Relaxed structures: P63/mmc V2AlC(0001) on P6/mmm MgB2(0001)

13 cells of V2AlC(0001) on 12 of MgB2(0001), with [2-750] along [1-100]; the film is strained by +2.3% and +2.3% in the plane and −1.5% along its normal. The learned potential PET-MAD placed the film on the substrate, for up to three pairs of terminations. DFT then relaxed up to 6 Å on each side of the interface, with the rest of the substrate held and the rest of the film rigid, and the same atoms of each slab alone.

The interface (26 Al, 96 B, 26 C, 48 Mg and 52 V atoms), relaxed in r2SCAN+rVV10:
248
Lattice="0 10.6262 0 -9.2025 -5.3131 0 0 0 38.4" pbc="T T F"
Mg -7.669 -2.655 6.88
Mg -4.601 -2.655 6.88
Mg -6.135 0.002 6.88
Mg -3.067 0.002 6.88
Mg 0 0.001 6.88
Mg -7.669 2.658 6.88
Mg -4.601 2.658 6.88
Mg -1.534 2.658 6.88
Mg -6.135 5.315 6.88
Mg -3.067 5.315 6.88
Mg 0 5.315 6.88
Mg -1.534 7.971 6.88
B -7.668 -4.427 8.532
B -6.135 -3.541 8.531
B -9.201 -1.771 8.532
B -6.134 -1.771 8.532
B -3.067 -1.771 8.532
B -7.669 -0.884 8.531
B -4.601 -0.884 8.531
B -1.534 -0.884 8.531
B -7.668 0.886 8.532
B -4.6 0.886 8.532
B -1.533 0.886 8.532
B -6.135 1.772 8.531
B -3.068 1.772 8.531
B 0 1.772 8.531
B -9.201 3.542 8.532
B -6.134 3.542 8.532
B -3.067 3.542 8.532
B -7.669 4.429 8.531
B -4.601 4.429 8.531
B -1.534 4.429 8.531
B -4.6 6.199 8.532
B -1.533 6.199 8.532
B -3.068 7.085 8.531
B 0 7.085 8.531
Mg -7.669 -2.654 10.269
Mg -4.601 -2.654 10.269
Mg -6.135 0.003 10.269
Mg -3.068 0.003 10.269
Mg 0 0.003 10.269
Mg -7.669 2.659 10.269
Mg -4.601 2.659 10.269
Mg -1.534 2.659 10.269
Mg -6.135 5.316 10.269
Mg -3.068 5.316 10.269
Mg 0 5.316 10.269
Mg -1.534 7.972 10.269
B -7.669 -4.428 11.957
B -6.135 -3.542 11.957
B -6.135 -1.771 11.957
B -3.067 -1.771 11.957
B -7.669 -0.885 11.957
B -4.601 -0.886 11.957
B -1.534 -0.885 11.957
B -7.669 0.885 11.957
B -4.601 0.886 11.957
B -1.534 0.886 11.957
B -6.135 1.771 11.957
B -3.067 1.771 11.957
B 0 1.771 11.957
B -6.135 3.542 11.957
B -3.067 3.542 11.957
B 0 3.542 11.957
B -7.669 4.428 11.957
B -4.601 4.428 11.957
B -1.534 4.428 11.957
B -4.601 6.199 11.957
B -1.534 6.199 11.957
B -3.067 7.084 11.957
B 0 7.084 11.957
B 0 8.855 11.957
Mg -7.669 -2.656 13.702
Mg -4.601 -2.657 13.702
Mg -6.135 0 13.702
Mg -3.067 0 13.702
Mg 0 0 13.702
Mg -7.669 2.656 13.702
Mg -4.601 2.656 13.702
Mg -1.534 2.656 13.702
Mg -6.135 5.313 13.702
Mg -3.067 5.313 13.702
Mg 0 5.313 13.702
Mg -1.534 7.97 13.702
B -9.195 -1.775 15.449
B -7.672 -0.889 15.436
B -4.607 -0.887 15.438
B -1.536 -0.883 15.438
B -7.665 0.885 15.449
B -4.599 0.887 15.428
B -1.523 0.881 15.429
B -3.076 1.774 15.439
B -1.546 4.43 15.437
B -1.532 6.192 15.448
B -0.002 7.09 15.436
B -3.066 8.847 15.427
B -6.141 -3.542 15.48
B -6.134 -1.778 15.454
B -6.139 1.778 15.454
B -0.001 1.767 15.453
B -9.193 3.536 15.453
B -6.132 3.54 15.48
B -3.066 3.544 15.455
B -7.671 4.429 15.479
B -4.608 4.43 15.479
B -7.663 6.196 15.479
B -4.599 6.194 15.48
B -3.08 7.086 15.454
Mg -3.069 -0.003 17.135
Mg -7.657 -2.649 17.214
Mg -6.136 -0.003 17.157
Mg -0.001 0.017 17.199
Mg -4.617 2.647 17.201
Mg -7.686 2.662 17.214
Mg -1.535 2.654 17.157
Mg -3.068 5.292 17.216
Mg -0.002 5.311 17.156
Mg -4.587 7.958 17.201
Mg -1.535 7.967 17.157
Mg -6.136 5.311 17.25
B -1.583 -0.897 18.783
B -4.588 -0.847 18.782
B -7.671 0.83 18.808
B -3.045 1.73 18.788
B -0.049 3.565 18.803
B -1.487 6.226 18.801
B -3.11 -1.759 18.956
B -6.031 -1.729 19.018
B -7.713 -0.941 19.037
B -1.524 0.837 18.958
B -4.566 0.909 18.953
B -6.205 1.677 19.006
B -9.143 1.76 19.021
B -0.046 1.867 18.996
B -3.082 3.425 19.02
B -7.731 4.534 19.047
B -1.56 4.484 19.038
B -6.01 7.078 19.05
B -2.963 7.063 19.001
B -0.091 8.921 19.012
B -7.602 -4.31 19.085
B -6.274 3.535 19.09
B -4.668 4.315 19.052
B -4.529 6.077 19.086
V -6.134 5.309 20.619
V -8.992 -4.582 20.801
V -6.91 -2.465 20.819
V -4.728 -0.463 20.843
V -5.334 2.465 20.798
V -8.203 3.204 20.811
V -3.271 4.565 20.811
V -1.22 6.518 20.848
V -4.073 7.422 20.803
V -1.835 9.405 20.848
V -7.541 0.442 20.857
V -2.618 1.669 20.85
V -0.434 3.646 20.851
C -8.522 -2.925 21.922
C -6.372 -0.825 21.931
C -9.2 -0.005 21.91
C -4.213 1.216 21.946
C -7.007 2.04 21.923
C -2.121 3.273 21.932
C -4.918 4.11 21.908
C -7.775 4.856 21.907
C -2.868 6.186 21.924
C -5.702 6.956 21.912
C -0.696 8.166 21.928
C -3.544 -1.615 21.952
C -1.428 0.38 21.953
V -7.315 -4.134 22.99
V -5.216 -2.052 23.019
V -8.023 -1.243 23.016
V -3.064 -0.004 23.029
V -5.867 0.818 23.011
V -8.716 1.634 23.015
V -0.946 2.016 23.015
V -3.764 2.883 23.017
V -6.569 3.692 22.989
V -1.659 4.91 23.014
V -4.517 5.738 22.99
V -2.376 7.78 23.012
V -0.214 9.781 23.017
Al -8.963 -4.502 25.147
Al -6.839 -2.458 25.147
Al -4.715 -0.415 25.147
Al -7.547 0.403 25.147
Al -2.592 1.629 25.147
Al -5.423 2.446 25.147
Al -8.255 3.264 25.147
Al -0.468 3.672 25.147
Al -3.3 4.49 25.147
Al -6.131 5.307 25.147
Al -1.176 6.533 25.147
Al -4.008 7.351 25.147
Al -1.884 9.394 25.147
V -7.312 -4.09 27.279
V -5.188 -2.046 27.279
V -8.02 -1.229 27.279
V -3.065 -0.003 27.279
V -5.896 0.815 27.279
V -8.728 1.632 27.279
V -0.941 2.041 27.279
V -3.773 2.858 27.279
V -6.604 3.675 27.279
V -1.649 4.902 27.279
V -4.481 5.719 27.279
V -2.357 7.763 27.279
V -0.233 9.806 27.279
C -8.491 -2.862 28.379
C -3.536 -1.636 28.379
C -6.368 -0.819 28.379
C -9.199 -0.001 28.379
C -1.413 0.407 28.379
C -4.244 1.225 28.379
C -7.076 2.042 28.379
C -2.12 3.268 28.379
C -4.952 4.086 28.379
C -7.784 4.903 28.379
C -2.828 6.129 28.379
C -5.66 6.947 28.379
C -0.705 8.173 28.379
V -8.963 -4.499 29.475
V -6.839 -2.455 29.475
V -4.715 -0.412 29.475
V -7.547 0.406 29.475
V -2.592 1.632 29.475
V -5.423 2.449 29.475
V -8.255 3.267 29.475
V -0.468 3.675 29.475
V -3.299 4.493 29.475
V -6.131 5.31 29.475
V -1.176 6.536 29.475
V -4.007 7.354 29.475
V -1.884 9.397 29.475
Al -7.307 -4.086 31.655
Al -5.184 -2.042 31.655
Al -8.015 -1.225 31.655
Al -3.06 0.001 31.655
Al -5.891 0.818 31.655
Al -8.723 1.636 31.655
Al -0.936 2.044 31.655
Al -3.768 2.862 31.655
Al -6.599 3.679 31.655
Al -1.644 4.905 31.655
Al -4.476 5.723 31.655
Al -2.352 7.766 31.655
Al -0.228 9.81 31.655

The strained slab of P63/mmc V2AlC(0001) alone (26 Al, 26 C and 52 V atoms), relaxed in r2SCAN+rVV10:
104
Lattice="0 10.6262 0 -9.2025 -5.3131 0 0 0 24" pbc="T T F"
V -8.969 -4.511 6.604
V -6.846 -2.468 6.604
V -4.722 -0.424 6.604
V -7.553 0.393 6.604
V -2.598 1.619 6.604
V -5.43 2.437 6.604
V -8.261 3.254 6.604
V -0.475 3.663 6.604
V -3.306 4.48 6.604
V -6.138 5.298 6.604
V -1.183 6.524 6.604
V -4.014 7.341 6.604
V -1.89 9.385 6.604
C -8.496 -2.873 7.607
C -3.541 -1.647 7.607
C -6.372 -0.829 7.607
C -1.417 0.397 7.607
C -4.249 1.214 7.607
C -7.08 2.032 7.607
C -2.125 3.258 7.607
C -4.957 4.075 7.607
C -7.788 4.893 7.607
C -0.001 5.301 7.607
C -2.833 6.119 7.607
C -5.665 6.936 7.607
C -0.709 8.162 7.607
V -7.314 -4.095 8.736
V -5.191 -2.051 8.736
V -8.022 -1.234 8.736
V -3.067 -0.008 8.736
V -5.899 0.81 8.736
V -8.73 1.627 8.736
V -0.943 2.036 8.736
V -3.775 2.853 8.736
V -6.607 3.67 8.736
V -1.651 4.896 8.736
V -4.483 5.714 8.736
V -2.359 7.757 8.736
V -0.235 9.801 8.736
Al -8.967 -4.509 10.877
Al -6.843 -2.466 10.877
Al -4.719 -0.422 10.877
Al -7.551 0.395 10.877
Al -2.596 1.621 10.877
Al -5.427 2.438 10.877
Al -8.259 3.256 10.877
Al -0.472 3.665 10.877
Al -3.304 4.482 10.877
Al -6.135 5.299 10.877
Al -1.18 6.526 10.877
Al -4.011 7.343 10.877
Al -1.888 9.386 10.877
V -7.316 -4.097 13.008
V -5.192 -2.054 13.008
V -8.024 -1.236 13.008
V -3.069 -0.01 13.008
V -5.9 0.807 13.008
V -8.732 1.624 13.008
V -0.945 2.033 13.008
V -3.776 2.85 13.008
V -6.608 3.668 13.008
V -1.653 4.894 13.008
V -4.484 5.711 13.008
V -2.361 7.755 13.008
V -0.237 9.798 13.008
C -8.495 -2.87 14.108
C -3.54 -1.644 14.108
C -6.372 -0.826 14.108
C -1.416 0.4 14.108
C -4.248 1.217 14.108
C -7.079 2.035 14.108
C -2.124 3.261 14.108
C -4.956 4.078 14.108
C -7.787 4.895 14.108
C -0.001 5.304 14.108
C -2.832 6.122 14.108
C -5.664 6.939 14.108
C -0.708 8.165 14.108
V -8.966 -4.506 15.205
V -6.843 -2.463 15.205
V -4.719 -0.419 15.205
V -7.551 0.398 15.205
V -2.595 1.624 15.205
V -5.427 2.442 15.205
V -8.258 3.259 15.205
V -0.472 3.668 15.205
V -3.303 4.485 15.205
V -6.135 5.303 15.205
V -1.18 6.529 15.205
V -4.011 7.346 15.205
V -1.887 9.39 15.205
Al -7.311 -4.094 17.385
Al -5.187 -2.05 17.385
Al -8.019 -1.233 17.385
Al -3.064 -0.007 17.385
Al -5.895 0.811 17.385
Al -8.727 1.628 17.385
Al -0.94 2.037 17.385
Al -3.772 2.854 17.385
Al -6.603 3.672 17.385
Al -1.648 4.898 17.385
Al -4.479 5.715 17.385
Al -2.356 7.759 17.385
Al -0.232 9.802 17.385
